Relaxed structures from a DFT study of O at the Σ11 (332)[1-10] symmetric tilt grain boundary in fcc Cu

They can include metastable forms and reference structures, such as a clean host or a free molecule. Learned potentials proposed many of the starting structures, and made any amorphous part.

A periodic cell (248 Cu and 1 O atoms), relaxed in r2SCAN with the first 40 atoms held:
249
Lattice="10.1135 0 0 5.0567 11.8591 0 0 0 24.1077" pbc="T T T"
Cu 1.264 0.145 0.593
Cu 3.793 0.145 0.593
Cu 6.321 0.145 0.593
Cu 8.849 0.145 0.593
Cu 2.528 2.314 0.646
Cu 5.057 2.314 0.646
Cu 7.585 2.314 0.646
Cu 10.113 2.314 0.646
Cu 3.793 4.415 1.07
Cu 6.321 4.415 1.07
Cu 8.849 4.415 1.07
Cu 11.377 4.415 1.07
Cu 5.057 6.715 1.414
Cu 7.585 6.715 1.414
Cu 10.113 6.715 1.414
Cu 12.641 6.715 1.414
Cu 6.321 8.959 1.498
Cu 8.849 8.959 1.498
Cu 11.377 8.959 1.498
Cu 13.906 8.959 1.498
Cu 3.793 3.03 22.609
Cu 6.321 3.03 22.609
Cu 8.849 3.03 22.609
Cu 11.377 3.03 22.609
Cu 2.528 0.786 22.694
Cu 5.057 0.786 22.694
Cu 7.585 0.786 22.694
Cu 10.113 0.786 22.694
Cu 6.321 10.344 23.037
Cu 8.849 10.344 23.037
Cu 11.377 10.344 23.037
Cu 13.906 10.344 23.037
Cu 3.793 6.074 23.515
Cu 6.321 6.074 23.515
Cu 8.849 6.074 23.515
Cu 11.377 6.074 23.515
Cu 5.057 8.244 23.462
Cu 7.585 8.244 23.462
Cu 10.113 8.244 23.462
Cu 12.641 8.244 23.462
Cu 5.058 10.947 2.359
Cu 7.585 10.946 2.359
Cu 10.114 10.948 2.357
Cu 12.642 10.949 2.358
Cu 1.265 1.32 2.685
Cu 3.792 1.319 2.685
Cu 6.322 1.32 2.686
Cu 8.851 1.319 2.686
Cu 2.529 3.462 2.985
Cu 5.056 3.461 2.986
Cu 7.585 3.461 2.986
Cu 10.112 3.462 2.986
Cu 3.792 5.656 3.3
Cu 6.32 5.657 3.303
Cu 8.848 5.657 3.299
Cu 11.377 5.656 3.301
Cu 5.057 7.881 3.582
Cu 7.583 7.882 3.581
Cu 10.112 7.881 3.583
Cu 12.642 7.88 3.583
Cu 6.32 9.934 4.185
Cu 8.847 9.935 4.178
Cu 11.378 9.935 4.176
Cu 13.907 9.936 4.178
Cu 2.526 0.243 4.587
Cu 5.055 0.244 4.587
Cu 7.586 0.244 4.588
Cu 10.116 0.244 4.588
Cu 1.264 2.426 4.905
Cu 3.792 2.423 4.91
Cu 6.32 2.423 4.913
Cu 8.848 2.423 4.911
Cu 2.529 4.606 5.219
Cu 5.055 4.602 5.219
Cu 7.585 4.603 5.219
Cu 10.11 4.607 5.219
Cu 3.795 6.789 5.532
Cu 6.322 6.789 5.535
Cu 8.847 6.789 5.531
Cu 11.377 6.79 5.531
Cu 5.056 8.893 6.035
Cu 7.586 8.894 6.034
Cu 10.111 8.899 6.023
Cu 12.644 8.899 6.025
Cu 6.321 11.023 6.496
Cu 8.843 11.029 6.487
Cu 11.378 11.031 6.483
Cu 13.914 11.03 6.489
Cu 2.526 1.357 6.816
Cu 5.057 1.353 6.824
Cu 7.587 1.353 6.824
Cu 10.117 1.357 6.816
Cu 3.794 3.532 7.135
Cu 6.322 3.532 7.137
Cu 8.849 3.532 7.136
Cu 11.378 3.532 7.124
Cu 2.528 5.718 7.462
Cu 5.059 5.709 7.459
Cu 7.584 5.708 7.459
Cu 10.113 5.717 7.463
Cu 3.788 7.861 7.898
Cu 6.321 7.854 7.895
Cu 8.854 7.862 7.897
Cu 11.377 7.872 7.88
Cu 5.064 9.934 8.428
Cu 7.577 9.934 8.428
Cu 10.096 9.971 8.392
Cu 12.659 9.971 8.393
Cu 1.263 0.284 8.72
Cu 3.778 0.297 8.717
Cu 6.32 0.3 8.726
Cu 8.861 0.298 8.717
Cu 2.528 2.47 9.056
Cu 5.055 2.479 9.066
Cu 7.586 2.479 9.066
Cu 10.113 2.47 9.057
Cu 11.376 4.588 9.341
Cu 3.786 4.609 9.369
Cu 6.319 4.613 9.37
Cu 8.852 4.609 9.371
Cu 5.053 6.831 9.731
Cu 7.585 6.831 9.731
Cu 10.083 6.814 9.724
Cu 12.668 6.813 9.723
Cu 11.376 9.096 10.333
Cu 6.318 8.849 10.508
Cu 3.821 8.902 10.463
Cu 8.816 8.901 10.464
Cu 5.062 11.084 10.616
Cu 7.575 11.083 10.616
Cu 10.088 11.133 10.612
Cu 12.663 11.134 10.612
Cu 1.265 1.463 10.955
Cu 3.799 1.479 10.965
Cu 6.321 1.494 10.977
Cu 8.844 1.479 10.966
O 11.383 7.411 11.208
Cu 2.547 3.516 11.432
Cu 10.091 3.515 11.431
Cu 5.064 3.563 11.431
Cu 7.574 3.563 11.429
Cu 11.372 5.518 11.525
Cu 3.823 5.695 11.501
Cu 6.318 5.74 11.486
Cu 8.813 5.696 11.501
Cu 6.319 11.682 12.64
Cu 8.838 11.687 12.64
Cu 11.375 11.679 12.633
Cu 13.912 11.687 12.641
Cu 5.053 9.508 12.668
Cu 7.585 9.507 12.668
Cu 10.096 9.528 12.699
Cu 12.656 9.531 12.699
Cu 6.318 7.416 13.135
Cu 3.824 7.398 13.155
Cu 8.812 7.398 13.155
Cu 11.373 7.361 13.193
Cu 2.555 5.088 13.523
Cu 5.065 5.107 13.502
Cu 7.569 5.107 13.502
Cu 10.079 5.088 13.523
Cu 1.263 2.882 13.592
Cu 3.8 2.864 13.589
Cu 6.32 2.868 13.586
Cu 8.839 2.862 13.588
Cu 2.525 0.88 14.417
Cu 5.057 0.871 14.417
Cu 7.581 0.87 14.417
Cu 10.113 0.88 14.418
Cu 6.318 10.523 14.741
Cu 8.844 10.523 14.746
Cu 11.375 10.518 14.742
Cu 13.906 10.524 14.747
Cu 10.107 8.38 15.039
Cu 12.642 8.38 15.038
Cu 5.059 8.392 15.051
Cu 7.576 8.392 15.051
Cu 3.793 6.187 15.38
Cu 6.319 6.193 15.374
Cu 8.845 6.188 15.379
Cu 11.375 6.179 15.38
Cu 2.529 3.952 15.677
Cu 5.058 3.959 15.663
Cu 7.586 3.958 15.663
Cu 10.114 3.951 15.677
Cu 1.264 1.894 16.245
Cu 3.795 1.896 16.24
Cu 6.321 1.897 16.238
Cu 8.847 1.896 16.241
Cu 5.057 11.606 16.666
Cu 7.585 11.606 16.665
Cu 10.114 11.605 16.665
Cu 12.641 11.604 16.665
Cu 6.321 9.437 16.98
Cu 8.851 9.431 16.974
Cu 11.378 9.431 16.974
Cu 13.904 9.43 16.974
Cu 5.055 7.256 17.279
Cu 7.585 7.256 17.278
Cu 10.113 7.255 17.281
Cu 12.641 7.254 17.281
Cu 3.793 5.062 17.599
Cu 6.322 5.063 17.595
Cu 8.85 5.062 17.598
Cu 11.379 5.062 17.602
Cu 2.528 2.943 18.09
Cu 5.056 2.946 18.086
Cu 7.584 2.946 18.086
Cu 10.113 2.943 18.09
Cu 1.262 0.834 18.588
Cu 3.791 0.834 18.585
Cu 6.318 0.835 18.584
Cu 8.847 0.834 18.586
Cu 5.053 10.506 18.898
Cu 7.585 10.506 18.898
Cu 10.112 10.506 18.897
Cu 12.64 10.507 18.898
Cu 3.79 8.329 19.196
Cu 6.318 8.328 19.194
Cu 8.847 8.328 19.196
Cu 11.375 8.328 19.195
Cu 5.055 6.149 19.507
Cu 7.583 6.149 19.506
Cu 10.112 6.149 19.508
Cu 12.64 6.149 19.509
Cu 3.792 3.993 19.931
Cu 6.32 3.993 19.93
Cu 8.848 3.992 19.931
Cu 11.377 3.992 19.934
Cu 2.527 1.939 20.528
Cu 5.055 1.939 20.526
Cu 7.583 1.94 20.527
Cu 10.111 1.939 20.528
Cu 6.321 11.571 20.811
Cu 8.849 11.573 20.812
Cu 11.377 11.572 20.811
Cu 13.906 11.572 20.812
Cu 5.057 9.374 21.125
Cu 7.584 9.374 21.125
Cu 10.113 9.375 21.126
Cu 12.642 9.375 21.126
Cu 3.792 7.234 21.416
Cu 6.321 7.234 21.416
Cu 8.85 7.234 21.416
Cu 11.378 7.234 21.416
Cu 5.057 5.013 21.749
Cu 7.585 5.013 21.749
Cu 2.529 5.013 21.75
Cu 10.113 5.013 21.75

A periodic cell (247 Cu and 1 O atoms), relaxed in r2SCAN with the first 40 atoms held:
248
Lattice="10.1135 0 0 5.0567 11.8591 0 0 0 24.1077" pbc="T T T"
Cu 1.264 0.145 0.593
Cu 3.793 0.145 0.593
Cu 6.321 0.145 0.593
Cu 8.849 0.145 0.593
Cu 2.528 2.314 0.646
Cu 5.057 2.314 0.646
Cu 7.585 2.314 0.646
Cu 10.113 2.314 0.646
Cu 3.793 4.415 1.07
Cu 6.321 4.415 1.07
Cu 8.849 4.415 1.07
Cu 11.377 4.415 1.07
Cu 5.057 6.715 1.414
Cu 7.585 6.715 1.414
Cu 10.113 6.715 1.414
Cu 12.641 6.715 1.414
Cu 6.321 8.959 1.498
Cu 8.849 8.959 1.498
Cu 11.377 8.959 1.498
Cu 13.906 8.959 1.498
Cu 3.793 3.03 22.609
Cu 6.321 3.03 22.609
Cu 8.849 3.03 22.609
Cu 11.377 3.03 22.609
Cu 2.528 0.786 22.694
Cu 5.057 0.786 22.694
Cu 7.585 0.786 22.694
Cu 10.113 0.786 22.694
Cu 6.321 10.344 23.037
Cu 8.849 10.344 23.037
Cu 11.377 10.344 23.037
Cu 13.906 10.344 23.037
Cu 3.793 6.074 23.515
Cu 6.321 6.074 23.515
Cu 8.849 6.074 23.515
Cu 11.377 6.074 23.515
Cu 5.057 8.244 23.462
Cu 7.585 8.244 23.462
Cu 10.113 8.244 23.462
Cu 12.641 8.244 23.462
Cu 5.057 10.949 2.367
Cu 7.585 10.947 2.366
Cu 10.114 10.947 2.364
Cu 12.642 10.948 2.365
Cu 1.264 1.317 2.697
Cu 3.792 1.315 2.693
Cu 6.321 1.315 2.692
Cu 8.85 1.315 2.693
Cu 2.527 3.46 2.991
Cu 5.055 3.459 2.987
Cu 7.585 3.459 2.987
Cu 10.112 3.461 2.991
Cu 3.79 5.657 3.302
Cu 6.319 5.658 3.302
Cu 8.848 5.657 3.301
Cu 11.376 5.656 3.306
Cu 5.056 7.888 3.582
Cu 7.583 7.888 3.58
Cu 10.112 7.885 3.585
Cu 12.64 7.884 3.586
Cu 6.32 9.941 4.195
Cu 8.848 9.939 4.191
Cu 11.377 9.938 4.188
Cu 13.905 9.94 4.191
Cu 2.527 0.243 4.609
Cu 5.056 0.24 4.603
Cu 7.585 0.241 4.603
Cu 10.114 0.243 4.61
Cu 1.263 2.429 4.927
Cu 3.792 2.42 4.918
Cu 6.319 2.421 4.917
Cu 8.847 2.42 4.918
Cu 2.527 4.605 5.228
Cu 5.054 4.604 5.217
Cu 7.584 4.604 5.217
Cu 10.11 4.606 5.228
Cu 3.793 6.792 5.532
Cu 6.321 6.796 5.53
Cu 8.848 6.792 5.53
Cu 11.376 6.79 5.538
Cu 5.053 8.901 6.041
Cu 7.587 8.902 6.04
Cu 10.113 8.903 6.037
Cu 12.641 8.902 6.039
Cu 6.321 11.027 6.525
Cu 8.848 11.027 6.52
Cu 11.377 11.024 6.514
Cu 13.907 11.028 6.521
Cu 2.525 1.364 6.841
Cu 5.057 1.351 6.835
Cu 7.584 1.351 6.835
Cu 10.115 1.364 6.842
Cu 3.795 3.533 7.138
Cu 6.32 3.532 7.137
Cu 8.844 3.533 7.139
Cu 11.377 3.55 7.16
Cu 2.525 5.715 7.475
Cu 5.058 5.714 7.451
Cu 7.583 5.713 7.451
Cu 10.114 5.714 7.476
Cu 3.785 7.86 7.897
Cu 6.32 7.866 7.886
Cu 8.854 7.861 7.896
Cu 11.376 7.864 7.888
Cu 10.109 9.944 8.447
Cu 12.643 9.944 8.448
Cu 5.057 9.935 8.455
Cu 7.581 9.935 8.454
Cu 3.783 0.305 8.745
Cu 6.318 0.298 8.744
Cu 8.854 0.306 8.745
Cu 1.261 0.306 8.752
Cu 2.523 2.501 9.081
Cu 5.054 2.483 9.069
Cu 7.582 2.482 9.07
Cu 10.114 2.501 9.082
Cu 3.788 4.622 9.367
Cu 6.316 4.623 9.36
Cu 8.846 4.619 9.37
Cu 11.375 4.637 9.443
Cu 5.055 6.844 9.713
Cu 7.579 6.844 9.713
Cu 10.076 6.809 9.73
Cu 12.671 6.811 9.732
Cu 3.819 8.891 10.503
Cu 6.316 8.854 10.53
Cu 8.814 8.891 10.503
Cu 11.374 8.967 10.495
Cu 5.058 11.102 10.631
Cu 7.576 11.101 10.63
Cu 10.104 11.106 10.629
Cu 12.644 11.106 10.629
Cu 1.264 1.528 10.999
Cu 3.791 1.513 10.988
Cu 6.32 1.517 10.992
Cu 8.849 1.514 10.988
O 11.372 7.108 11.134
Cu 2.516 3.628 11.416
Cu 5.055 3.602 11.411
Cu 7.582 3.602 11.409
Cu 10.121 3.628 11.415
Cu 3.82 5.74 11.486
Cu 8.816 5.742 11.486
Cu 6.317 5.773 11.473
Cu 6.317 11.703 12.644
Cu 8.844 11.702 12.643
Cu 11.373 11.695 12.643
Cu 13.902 11.703 12.644
Cu 5.05 9.531 12.682
Cu 7.584 9.53 12.682
Cu 10.103 9.531 12.706
Cu 12.644 9.533 12.706
Cu 11.37 7.303 13.049
Cu 3.818 7.417 13.139
Cu 6.315 7.437 13.13
Cu 8.812 7.418 13.139
Cu 2.516 5.105 13.444
Cu 10.114 5.106 13.443
Cu 1.262 2.884 13.533
Cu 3.788 2.883 13.543
Cu 8.849 2.881 13.543
Cu 5.052 5.123 13.479
Cu 7.578 5.123 13.479
Cu 6.319 2.885 13.553
Cu 2.525 0.898 14.415
Cu 5.052 0.902 14.414
Cu 7.582 0.902 14.415
Cu 10.11 0.898 14.416
Cu 6.316 10.536 14.743
Cu 8.849 10.533 14.746
Cu 11.373 10.542 14.748
Cu 13.897 10.534 14.747
Cu 5.052 8.399 15.046
Cu 7.579 8.399 15.045
Cu 10.125 8.375 14.995
Cu 12.62 8.375 14.995
Cu 3.782 6.189 15.347
Cu 8.852 6.189 15.345
Cu 11.373 6.188 15.319
Cu 6.317 6.195 15.355
Cu 2.526 3.96 15.626
Cu 5.058 3.96 15.639
Cu 7.583 3.959 15.638
Cu 10.116 3.959 15.624
Cu 1.263 1.907 16.239
Cu 3.79 1.911 16.238
Cu 6.319 1.906 16.242
Cu 8.849 1.911 16.239
Cu 5.054 11.615 16.663
Cu 7.584 11.615 16.663
Cu 10.111 11.618 16.665
Cu 12.641 11.617 16.665
Cu 6.319 9.44 16.975
Cu 8.855 9.432 16.961
Cu 11.376 9.434 16.957
Cu 13.896 9.431 16.961
Cu 5.052 7.254 17.263
Cu 7.586 7.255 17.262
Cu 10.114 7.256 17.251
Cu 12.637 7.256 17.252
Cu 3.791 5.064 17.571
Cu 6.321 5.063 17.579
Cu 8.851 5.064 17.569
Cu 11.378 5.067 17.56
Cu 2.526 2.955 18.079
Cu 5.056 2.953 18.082
Cu 7.583 2.953 18.082
Cu 10.113 2.955 18.079
Cu 1.261 0.843 18.585
Cu 3.788 0.843 18.584
Cu 6.317 0.841 18.587
Cu 8.847 0.843 18.585
Cu 5.051 10.509 18.892
Cu 7.585 10.508 18.892
Cu 10.111 10.509 18.89
Cu 12.638 10.509 18.891
Cu 3.788 8.328 19.183
Cu 6.318 8.326 19.185
Cu 8.848 8.328 19.183
Cu 11.374 8.329 19.18
Cu 5.053 6.149 19.494
Cu 7.584 6.149 19.493
Cu 10.112 6.15 19.486
Cu 12.639 6.149 19.487
Cu 3.791 3.999 19.921
Cu 6.319 3.998 19.925
Cu 8.848 3.999 19.92
Cu 11.376 4 19.919
Cu 2.525 1.946 20.527
Cu 5.053 1.945 20.527
Cu 7.582 1.945 20.528
Cu 10.111 1.946 20.527
Cu 6.32 11.573 20.808
Cu 8.848 11.575 20.809
Cu 11.376 11.574 20.81
Cu 13.905 11.574 20.809
Cu 5.056 9.374 21.12
Cu 7.584 9.374 21.12
Cu 10.113 9.374 21.12
Cu 12.641 9.375 21.12
Cu 3.791 7.232 21.408
Cu 6.321 7.232 21.41
Cu 8.851 7.232 21.408
Cu 11.378 7.232 21.406
Cu 2.528 5.015 21.742
Cu 5.056 5.014 21.745
Cu 7.586 5.014 21.744
Cu 10.114 5.015 21.742

A periodic cell (248 Cu and 1 O atoms), relaxed in r2SCAN with the first 40 atoms held:
249
Lattice="10.1135 0 0 5.0567 11.8591 0 0 0 24.1077" pbc="T T T"
Cu 1.264 0.145 0.593
Cu 3.793 0.145 0.593
Cu 6.321 0.145 0.593
Cu 8.849 0.145 0.593
Cu 2.528 2.314 0.646
Cu 5.057 2.314 0.646
Cu 7.585 2.314 0.646
Cu 10.113 2.314 0.646
Cu 3.793 4.415 1.07
Cu 6.321 4.415 1.07
Cu 8.849 4.415 1.07
Cu 11.377 4.415 1.07
Cu 5.057 6.715 1.414
Cu 7.585 6.715 1.414
Cu 10.113 6.715 1.414
Cu 12.641 6.715 1.414
Cu 6.321 8.959 1.498
Cu 8.849 8.959 1.498
Cu 11.377 8.959 1.498
Cu 13.906 8.959 1.498
Cu 3.793 3.03 22.609
Cu 6.321 3.03 22.609
Cu 8.849 3.03 22.609
Cu 11.377 3.03 22.609
Cu 2.528 0.786 22.694
Cu 5.057 0.786 22.694
Cu 7.585 0.786 22.694
Cu 10.113 0.786 22.694
Cu 6.321 10.344 23.037
Cu 8.849 10.344 23.037
Cu 11.377 10.344 23.037
Cu 13.906 10.344 23.037
Cu 3.793 6.074 23.515
Cu 6.321 6.074 23.515
Cu 8.849 6.074 23.515
Cu 11.377 6.074 23.515
Cu 5.057 8.244 23.462
Cu 7.585 8.244 23.462
Cu 10.113 8.244 23.462
Cu 12.641 8.244 23.462
Cu 10.115 10.947 2.35
Cu 5.057 10.944 2.36
Cu 7.583 10.946 2.353
Cu 12.645 10.947 2.353
Cu 1.262 1.308 2.689
Cu 3.792 1.31 2.688
Cu 6.323 1.31 2.688
Cu 8.852 1.308 2.688
Cu 2.529 3.446 2.983
Cu 5.057 3.448 2.986
Cu 7.585 3.447 2.983
Cu 10.114 3.447 2.976
Cu 3.793 5.644 3.296
Cu 6.32 5.645 3.295
Cu 8.847 5.644 3.291
Cu 11.378 5.644 3.292
Cu 5.057 7.875 3.578
Cu 7.582 7.874 3.577
Cu 10.113 7.875 3.572
Cu 12.644 7.874 3.579
Cu 6.321 9.928 4.177
Cu 8.846 9.931 4.157
Cu 11.38 9.932 4.16
Cu 13.905 9.928 4.178
Cu 2.519 0.23 4.592
Cu 5.056 0.231 4.586
Cu 7.594 0.231 4.593
Cu 10.113 0.224 4.602
Cu 1.261 2.401 4.911
Cu 3.792 2.4 4.917
Cu 6.321 2.4 4.917
Cu 8.85 2.401 4.911
Cu 2.529 4.58 5.209
Cu 5.056 4.581 5.212
Cu 7.583 4.579 5.209
Cu 10.113 4.572 5.194
Cu 3.795 6.772 5.518
Cu 6.318 6.771 5.519
Cu 8.848 6.768 5.506
Cu 11.377 6.769 5.508
Cu 5.056 8.884 6.018
Cu 7.585 8.893 6.013
Cu 10.113 8.893 5.986
Cu 12.64 8.892 6.016
Cu 6.311 11 6.52
Cu 8.826 11.031 6.472
Cu 11.401 11.03 6.472
Cu 13.915 11 6.52
Cu 2.521 1.331 6.835
Cu 5.056 1.331 6.839
Cu 7.591 1.331 6.835
Cu 10.112 1.322 6.837
Cu 3.792 3.507 7.136
Cu 6.321 3.505 7.135
Cu 8.848 3.496 7.129
Cu 11.379 3.496 7.129
Cu 10.113 5.65 7.401
Cu 2.526 5.675 7.439
Cu 5.056 5.685 7.441
Cu 7.585 5.674 7.441
Cu 8.829 7.81 7.804
Cu 11.395 7.813 7.807
Cu 3.792 7.844 7.861
Cu 6.32 7.844 7.86
Cu 10.113 10.055 8.276
Cu 7.564 9.909 8.448
Cu 12.661 9.911 8.448
Cu 5.056 9.892 8.483
Cu 1.262 0.259 8.759
Cu 3.778 0.276 8.757
Cu 6.333 0.277 8.758
Cu 8.848 0.259 8.76
Cu 10.114 2.444 9.06
Cu 2.532 2.457 9.067
Cu 5.057 2.46 9.072
Cu 7.582 2.457 9.068
Cu 3.798 4.595 9.364
Cu 6.312 4.595 9.363
Cu 8.834 4.564 9.369
Cu 11.389 4.565 9.37
O 10.116 8.562 9.509
Cu 10.109 6.624 9.634
Cu 5.055 6.825 9.686
Cu 7.556 6.798 9.673
Cu 12.667 6.796 9.673
Cu 3.807 8.812 10.571
Cu 6.302 8.812 10.57
Cu 7.582 11.034 10.649
Cu 12.642 11.036 10.649
Cu 5.056 11.065 10.65
Cu 10.112 11.052 10.647
Cu 8.735 8.677 10.896
Cu 11.491 8.669 10.903
Cu 1.264 1.509 10.982
Cu 3.793 1.486 10.985
Cu 6.326 1.486 10.986
Cu 8.854 1.51 10.982
Cu 2.536 3.594 11.423
Cu 5.056 3.588 11.418
Cu 7.576 3.593 11.423
Cu 10.113 3.614 11.421
Cu 3.8 5.766 11.469
Cu 6.311 5.766 11.468
Cu 8.825 5.777 11.482
Cu 11.398 5.779 11.482
Cu 5.053 9.553 12.722
Cu 6.313 11.725 12.654
Cu 8.843 11.695 12.653
Cu 11.379 11.694 12.654
Cu 13.908 11.725 12.654
Cu 7.551 9.559 12.788
Cu 10.11 9.563 12.822
Cu 12.67 9.56 12.791
Cu 3.788 7.436 13.127
Cu 6.316 7.437 13.128
Cu 8.842 7.431 13.177
Cu 11.376 7.43 13.179
Cu 2.53 5.138 13.483
Cu 5.054 5.139 13.477
Cu 7.578 5.137 13.483
Cu 10.111 5.143 13.481
Cu 1.264 2.903 13.561
Cu 3.794 2.897 13.566
Cu 6.318 2.897 13.566
Cu 8.848 2.904 13.561
Cu 2.527 0.916 14.421
Cu 5.055 0.907 14.421
Cu 7.582 0.915 14.421
Cu 10.111 0.924 14.429
Cu 6.314 10.569 14.775
Cu 8.84 10.569 14.795
Cu 11.379 10.568 14.796
Cu 13.906 10.57 14.775
Cu 5.053 8.416 15.04
Cu 7.575 8.412 15.073
Cu 10.11 8.409 15.088
Cu 12.646 8.411 15.076
Cu 3.789 6.212 15.36
Cu 6.319 6.212 15.359
Cu 8.847 6.202 15.376
Cu 11.376 6.202 15.377
Cu 2.529 3.976 15.645
Cu 5.057 3.981 15.642
Cu 7.584 3.976 15.644
Cu 10.113 3.974 15.645
Cu 1.266 1.925 16.248
Cu 3.793 1.925 16.244
Cu 6.318 1.925 16.245
Cu 8.845 1.925 16.248
Cu 5.055 11.64 16.683
Cu 7.581 11.642 16.69
Cu 10.111 11.64 16.692
Cu 12.643 11.642 16.69
Cu 6.316 9.457 16.988
Cu 8.846 9.455 17
Cu 11.379 9.455 17.001
Cu 13.909 9.457 16.989
Cu 5.055 7.273 17.27
Cu 7.584 7.268 17.282
Cu 10.112 7.265 17.29
Cu 12.64 7.267 17.284
Cu 3.792 5.078 17.582
Cu 6.322 5.077 17.581
Cu 8.85 5.071 17.589
Cu 11.378 5.072 17.59
Cu 2.529 2.964 18.088
Cu 5.055 2.966 18.086
Cu 7.582 2.965 18.087
Cu 10.112 2.962 18.087
Cu 1.26 0.858 18.602
Cu 3.79 0.859 18.602
Cu 6.318 0.859 18.601
Cu 8.847 0.858 18.601
Cu 5.055 10.524 18.908
Cu 7.582 10.523 18.909
Cu 10.112 10.523 18.912
Cu 12.642 10.523 18.909
Cu 3.791 8.338 19.196
Cu 6.318 8.338 19.195
Cu 8.847 8.338 19.203
Cu 11.376 8.337 19.203
Cu 5.056 6.158 19.498
Cu 7.584 6.156 19.503
Cu 10.112 6.154 19.506
Cu 12.641 6.156 19.504
Cu 3.791 4.006 19.927
Cu 6.319 4.006 19.926
Cu 8.848 4.003 19.929
Cu 11.376 4.003 19.93
Cu 2.527 1.954 20.535
Cu 5.054 1.955 20.536
Cu 7.582 1.954 20.536
Cu 10.111 1.954 20.538
Cu 6.321 11.58 20.818
Cu 8.849 11.58 20.817
Cu 11.378 11.581 20.817
Cu 13.906 11.581 20.818
Cu 5.057 9.379 21.126
Cu 7.584 9.378 21.129
Cu 10.113 9.379 21.13
Cu 12.643 9.379 21.128
Cu 3.793 7.236 21.415
Cu 6.321 7.236 21.414
Cu 8.85 7.235 21.417
Cu 11.378 7.235 21.417
Cu 2.529 5.015 21.75
Cu 5.057 5.016 21.748
Cu 7.585 5.015 21.749
Cu 10.113 5.014 21.75
